Relaxed crystal structures

LaMg2H7 (P41212), relaxed in r2SCANh:
{"group": "P4_12_12", "cell": {"a": 6.33, "c": 9.54}, "sites": [["La", "4a", 0.2282, 0.2282, 0], ["Mg", "8b", 0.0231, 0.7375, 0.8992], ["H", "4a", 0.7404, 0.7404, 0], ["H", "8b", 0.0335, 0.9686, 0.3792], ["H", "8b", 0.0639, 0.4337, 0.823], ["H", "8b", 0.1651, 0.6986, 0.5058]]}

MgAlH5 (P21/c), relaxed in r2SCANh:
{"group": "P2_1/c", "cell": {"a": 4.728, "b": 8.781, "c": 6.583, "beta": 109.77}, "sites": [["Mg", "4e", 0.5275, 0.9846, 0.2531], ["Al", "4e", 0.0918, 0.2448, 0.3953], ["H", "4e", 0.3977, 0.1207, 0.4437], ["H", "4e", 0.3483, 0.3897, 0.4945], ["H", "4e", 0.1221, 0.5927, 0.1994], ["H", "4e", 0.1961, 0.8619, 0.1435], ["H", "4e", 0.1307, 0.3034, 0.1561]]}

MgBeH4 (Cmcm), relaxed in r2SCANh:
{"group": "Cmcm", "cell": {"a": 4.84, "b": 7.067, "c": 6.216}, "sites": [["Mg", "4a", 0, 0, 0], ["Be", "4c", 0, 0.3572, 0.25], ["H", "8f", 0, 0.2581, 0.0557], ["H", "8g", 0.2461, 0.4747, 0.25]]}

MgBe2H6 (C2/c), relaxed in r2SCANh:
{"group": "C2/c", "cell": {"a": 8.769, "b": 8.074, "c": 4.658, "beta": 109.22}, "sites": [["Mg", "4e", 0, 0.867, 0.25], ["Be", "8f", 0.2935, 0.0775, 0.2646], ["H", "8f", 0.1189, 0.0718, 0.1585], ["H", "8f", 0.3455, 0.242, 0.3292], ["H", "8f", 0.3592, 0.0182, 0.0375]]}

Mg2WH8 (I-42m), relaxed in r2SCANh:
{"group": "I-42m", "cell": {"a": 5.047, "c": 7.397}, "sites": [["W", "2a", 0, 0, 0], ["Mg", "4d", 0, 0.5, 0.25], ["H", "8i", 0.1385, 0.1385, 0.1931], ["H", "8i", 0.2372, 0.2372, 0.9355]]}

Mg3W2H18 (P-3), relaxed in r2SCANh:
{"group": "P-3", "cell": {"a": 5.04, "c": 8.411}, "sites": [["W", "2d", "1/3", "2/3", 0.2512], ["Mg", "2d", "1/3", "2/3", 0.6081], ["Mg", "1a", 0, 0, 0], ["H", "6g", 0.6004, 0.7139, 0.3998], ["H", "6g", 0.3749, 0.3504, 0.2435], ["H", "6g", 0.5922, 0.7087, 0.1018]]}

Mg3Mo2H18 (P-3), relaxed in r2SCANh:
{"group": "P-3", "cell": {"a": 5.026, "c": 8.416}, "sites": [["Mo", "2d", "1/3", "2/3", 0.2509], ["Mg", "2d", "1/3", "2/3", 0.6076], ["Mg", "1a", 0, 0, 0], ["H", "6g", 0.6003, 0.7122, 0.3982], ["H", "6g", 0.3718, 0.3503, 0.241], ["H", "6g", 0.5901, 0.7086, 0.1023]]}

Mg3W2H18 (R-3c), relaxed in r2SCANh:
{"group": "R-3c", "cell": {"a": 8.113, "c": 19.774}, "sites": [["W", "12c", 0, 0, 0.1332], ["Mg", "18e", 0.2552, 0, 0.25], ["H", "36f", 0.1937, -0.0317, 0.135], ["H", "36f", 0.1585, 0.1465, 0.1951], ["H", "36f", 0.1579, 0.1323, 0.0673]]}

MgBe2H6 (P21), relaxed in r2SCANh:
{"group": "P2_1", "cell": {"a": 6.555, "b": 4.319, "c": 5.484, "beta": 97.98}, "sites": [["Mg", "2a", 0.9477, 0.083, 0.2425], ["Be", "2a", 0.2259, 0.6455, 0.2862], ["Be", "2a", 0.5439, 0.802, 0.1314], ["H", "2a", 0.1831, 0.3307, 0.2789], ["H", "2a", 0.4397, 0.7145, 0.3342], ["H", "2a", 0.2443, 0.2629, 0.783], ["H", "2a", 0.8744, 0.2972, 0.9314], ["H", "2a", 0.8675, 0.2981, 0.5231], ["H", "2a", 0.4865, 0.6315, 0.9079]]}

Mg3Be7H20 (P21), relaxed in r2SCANh:
{"group": "P2_1", "cell": {"a": 21.406, "b": 4.257, "c": 5.534, "beta": 90.05}, "sites": [["Mg", "2a", 0.9833, 0.083, 0.2511], ["Mg", "2a", 0.3826, 0.4062, 0.249], ["Mg", "2a", 0.4174, 0.9014, 0.75], ["Be", "2a", 0.0681, 0.6421, 0.2482], ["Be", "2a", 0.1649, 0.8007, 0.0414], ["Be", "2a", 0.1392, 0.3019, 0.7953], ["Be", "2a", 0.2597, 0.6831, 0.2952], ["Be", "2a", 0.2342, 0.1848, 0.5412], ["Be", "2a", 0.4682, 0.8456, 0.2498], ["Be", "2a", 0.3318, 0.3427, 0.7472], ["H", "2a", 0.0559, 0.3228, 0.2496], ["H", "2a", 0.9625, 0.2943, 0.9506], ["H", "2a", 0.96, 0.2958, 0.5465], ["H", "2a", 0.1329, 0.7142, 0.2582], ["H", "2a", 0.0747, 0.2582, 0.7476], ["H", "2a", 0.1476, 0.6368, 0.8263], ["H", "2a", 0.1585, 0.1332, 0.005], ["H", "2a", 0.2303, 0.7564, 0.0715], ["H", "2a", 0.1689, 0.2293, 0.5723], ["H", "2a", 0.2406, 0.8521, 0.505], ["H", "2a", 0.2512, 0.3483, 0.3257], ["H", "2a", 0.324, 0.727, 0.2481], ["H", "2a", 0.2669, 0.2719, 0.7567], ["H", "2a", 0.4596, 0.173, 0.2496], ["H", "2a", 0.3444, 0.6619, 0.7473], ["H", "2a", 0.3624, 0.1901, 0.5473], ["H", "2a", 0.4367, 0.7025, 0.4494], ["H", "2a", 0.3597, 0.1899, 0.9541], ["H", "2a", 0.4358, 0.7034, 0.051], ["H", "2a", 0.5312, 0.7563, 0.2471]]}

Mg3Be7H20 (Pc), relaxed in r2SCANh:
{"group": "Pc", "cell": {"a": 4.299, "b": 21.542, "c": 6.965, "beta": 127.61}, "sites": [["Mg", "2a", 0, 0.0158, 0], ["Mg", "2a", 0.3063, 0.1893, 0.4971], ["Mg", "2a", 0.317, 0.2216, 0.998], ["Be", "2a", 0.5438, 0.3443, 0.9535], ["Be", "2a", 0.5542, 0.0677, 0.4983], ["Be", "2a", 0.6568, 0.4639, 0.4534], ["Be", "2a", 0.7536, 0.2727, 0.5011], ["Be", "2a", 0.7582, 0.1378, 0.9994], ["Be", "2a", 0.7995, 0.3688, 0.7071], ["Be", "2a", 0.9096, 0.4398, 0.2061], ["H", "2a", 0.0716, 0.261, 0.5021], ["H", "2a", 0.078, 0.1489, 0], ["H", "2a", 0.1793, 0.3523, 0.9212], ["H", "2a", 0.2348, 0.0572, 0.4987], ["H", "2a", 0.2788, 0.4453, 0.2457], ["H", "2a", 0.3982, 0.2447, 0.2951], ["H", "2a", 0.4048, 0.167, 0.7975], ["H", "2a", 0.5042, 0.0377, 0.2963], ["H", "2a", 0.5057, 0.3626, 0.7431], ["H", "2a", 0.6162, 0.4719, 0.9888], ["H", "2a", 0.6256, 0.1312, 0.4972], ["H", "2a", 0.6362, 0.2804, 0.0028], ["H", "2a", 0.6698, 0.337, 0.4895], ["H", "2a", 0.6863, 0.0744, 0.0006], ["H", "2a", 0.8014, 0.2422, 0.7012], ["H", "2a", 0.8056, 0.1675, 0.201], ["H", "2a", 0.8142, 0.4335, 0.6762], ["H", "2a", 0.8359, 0.3746, 0.1755], ["H", "2a", 0.9063, 0.038, 0.7007], ["H", "2a", 0.9484, 0.4578, 0.4162]]}
